Relaxed structures: Fm-3m PbSe(110) on P42/mnm GeO2(110)

2 cells of PbSe(110) on 3 of GeO2(110), with [001] along [1-10]; the film is strained by +1.2% and −0.7% in the plane and +0.4% along its normal. The learned potential PET-MAD placed the film on the substrate, for up to three pairs of terminations. DFT then relaxed up to 6 Å on each side of the interface, with the rest of the substrate held and the rest of the film rigid, and the same atoms of each slab alone.

The interface (36 Ge, 72 O, 22 Pb and 22 Se atoms), relaxed in r2SCAN+rVV10:
152
Lattice="0 6.2219 0 -8.6258 0 0 0 0 56" pbc="T T F"
O -5.753 0.003 7.081
O -2.878 0.003 7.081
O -0.003 0.003 7.081
O -7.189 1.957 8.18
O -4.314 1.957 8.18
O -1.438 1.957 8.18
O -7.19 4.259 8.17
O -4.315 4.259 8.17
O -1.44 4.259 8.17
Ge -7.191 6.22 8.156
Ge -4.315 6.22 8.156
Ge -1.44 6.22 8.156
Ge -5.752 3.109 8.466
Ge -2.877 3.109 8.466
Ge -0.002 3.109 8.466
O -5.75 6.217 9.521
O -2.875 6.217 9.521
O 0 6.217 9.521
O -5.751 3.111 10.263
O -2.876 3.111 10.263
O -0.001 3.111 10.263
O -7.189 1.223 11.447
O -4.313 1.223 11.447
O -1.438 1.223 11.447
Ge -5.751 6.221 11.394
Ge -2.876 6.221 11.394
Ge 0 6.221 11.394
Ge -7.188 3.11 11.502
Ge -4.313 3.11 11.502
Ge -1.438 3.11 11.502
O -7.188 4.997 11.452
O -4.313 4.997 11.452
O -1.438 4.997 11.452
O -5.751 3.111 12.659
O -2.875 3.111 12.659
O 0 3.111 12.659
O -5.751 0 13.35
O -2.875 0 13.35
O 0 0 13.35
Ge -7.188 0 14.56
Ge -4.313 0 14.56
Ge -1.438 0 14.56
O -7.188 1.901 14.56
O -4.313 1.901 14.56
O -1.438 1.901 14.56
Ge -5.751 3.111 14.56
Ge -2.875 3.111 14.56
Ge 0 3.111 14.56
O -7.188 4.321 14.56
O -4.313 4.321 14.56
O -1.438 4.321 14.56
O -5.751 0 15.77
O -2.875 0 15.77
O 0 0 15.77
O -5.751 3.111 16.461
O -2.875 3.111 16.461
O 0 3.111 16.461
Ge -5.751 0 17.671
Ge -2.875 0 17.671
Ge 0 0 17.671
O -7.188 1.21 17.671
O -4.313 1.21 17.671
O -1.438 1.21 17.671
Ge -7.188 3.111 17.671
Ge -4.313 3.111 17.671
Ge -1.438 3.111 17.671
O -7.188 5.012 17.671
O -4.313 5.012 17.671
O -1.438 5.012 17.671
O -5.751 3.111 18.881
O -2.875 3.111 18.881
O 0 3.111 18.881
O -5.751 0 19.572
O -2.875 0 19.572
O 0 0 19.572
Ge -1.44 0.001 20.704
Ge -7.153 0.003 20.792
Ge -4.347 0.003 20.798
O -7.187 1.899 20.782
O -4.307 1.899 20.787
O -1.435 1.897 20.774
Ge -8.622 3.112 20.791
Ge -5.748 3.112 20.817
Ge -2.874 3.112 20.796
O -7.187 4.328 20.782
O -4.308 4.328 20.786
O -1.435 4.328 20.78
O -0.018 0.006 21.944
O -5.75 0.006 22.041
O -2.863 0.006 21.96
O -5.751 3.107 22.7
O -2.864 3.102 22.69
O -0.013 3.1 22.686
Ge -8.624 6.217 23.727
Ge -2.872 6.216 23.757
O -7.238 1.182 23.984
O -4.264 1.178 24.022
O -1.43 1.16 23.993
Ge -7.217 3.11 23.964
Ge -4.294 3.107 23.964
Ge -1.429 3.108 23.965
O -7.236 5.034 23.98
O -4.264 5.036 24.021
O -1.431 5.047 23.966
Ge -5.754 6.22 24.199
O -5.751 3.114 25.075
O -2.856 3.105 25.117
O -0.02 3.099 25.138
Se -5.94 6.181 26.673
Se -1.769 6.029 27.196
Pb -1.726 2.995 27.275
Pb -6.184 2.858 27.364
Pb -3.9 6.037 29.075
Se -3.958 2.917 29.269
Pb -8.369 6.029 29.294
Se -8.313 2.866 29.52
Se -1.818 6 31.368
Pb -6.128 2.933 31.582
Pb -1.833 2.877 31.567
Se -6.128 5.981 31.6
Se -8.298 2.883 33.706
Se -3.985 2.883 33.706
Pb -8.298 5.994 33.706
Pb -3.985 5.994 33.706
Pb -6.142 2.883 35.887
Pb -1.829 2.883 35.887
Se -6.142 5.994 35.887
Se -1.829 5.994 35.887
Se -8.298 2.883 38.068
Se -3.985 2.883 38.068
Pb -8.298 5.994 38.068
Pb -3.985 5.994 38.068
Pb -6.142 2.883 40.249
Pb -1.829 2.883 40.249
Se -6.142 5.994 40.249
Se -1.829 5.994 40.249
Se -8.298 2.883 42.43
Se -3.985 2.883 42.43
Pb -8.298 5.994 42.43
Pb -3.985 5.994 42.43
Pb -6.141 2.992 44.52
Pb -1.829 2.992 44.52
Se -6.141 5.906 44.517
Se -1.828 5.906 44.517
Se -8.298 2.905 46.921
Se -3.985 2.905 46.921
Pb -8.301 6.031 46.94
Pb -3.988 6.031 46.94
Pb -6.14 3.13 48.85
Pb -1.827 3.13 48.85
Se -6.142 5.914 48.887
Se -1.829 5.914 48.887

The strained slab of Fm-3m PbSe(110) alone (22 Pb and 22 Se atoms), relaxed in r2SCAN+rVV10:
44
Lattice="0 6.2219 0 -8.6258 0 0 0 0 35.84" pbc="T T F"
Se -6.188 6.034 7.092
Se -1.875 6.034 7.092
Pb -6.189 2.595 7.158
Pb -1.876 2.595 7.158
Se -8.345 2.828 9.085
Se -4.032 2.828 9.085
Pb -8.344 5.893 9.053
Pb -4.031 5.894 9.054
Se -6.189 6.057 11.449
Se -1.876 6.057 11.449
Pb -6.189 2.729 11.477
Pb -1.876 2.729 11.477
Se -8.345 2.854 13.563
Se -4.032 2.854 13.563
Pb -8.345 5.965 13.563
Pb -4.032 5.965 13.563
Pb -6.189 2.854 15.744
Pb -1.876 2.854 15.744
Se -6.189 5.965 15.744
Se -1.876 5.965 15.744
Se -8.345 2.854 17.925
Se -4.032 2.854 17.925
Pb -8.345 5.965 17.925
Pb -4.032 5.965 17.925
Pb -6.189 2.854 20.106
Pb -1.876 2.854 20.106
Se -6.189 5.965 20.106
Se -1.876 5.965 20.106
Se -8.345 2.854 22.287
Se -4.032 2.854 22.287
Pb -8.345 5.965 22.287
Pb -4.032 5.965 22.287
Pb -6.189 2.962 24.377
Pb -1.876 2.962 24.377
Se -6.188 5.876 24.374
Se -1.875 5.876 24.374
Se -8.345 2.875 26.779
Se -4.032 2.875 26.779
Pb -8.348 6.002 26.797
Pb -4.035 6.002 26.797
Pb -6.187 3.1 28.707
Pb -1.874 3.1 28.707
Se -6.189 5.885 28.745
Se -1.876 5.885 28.745
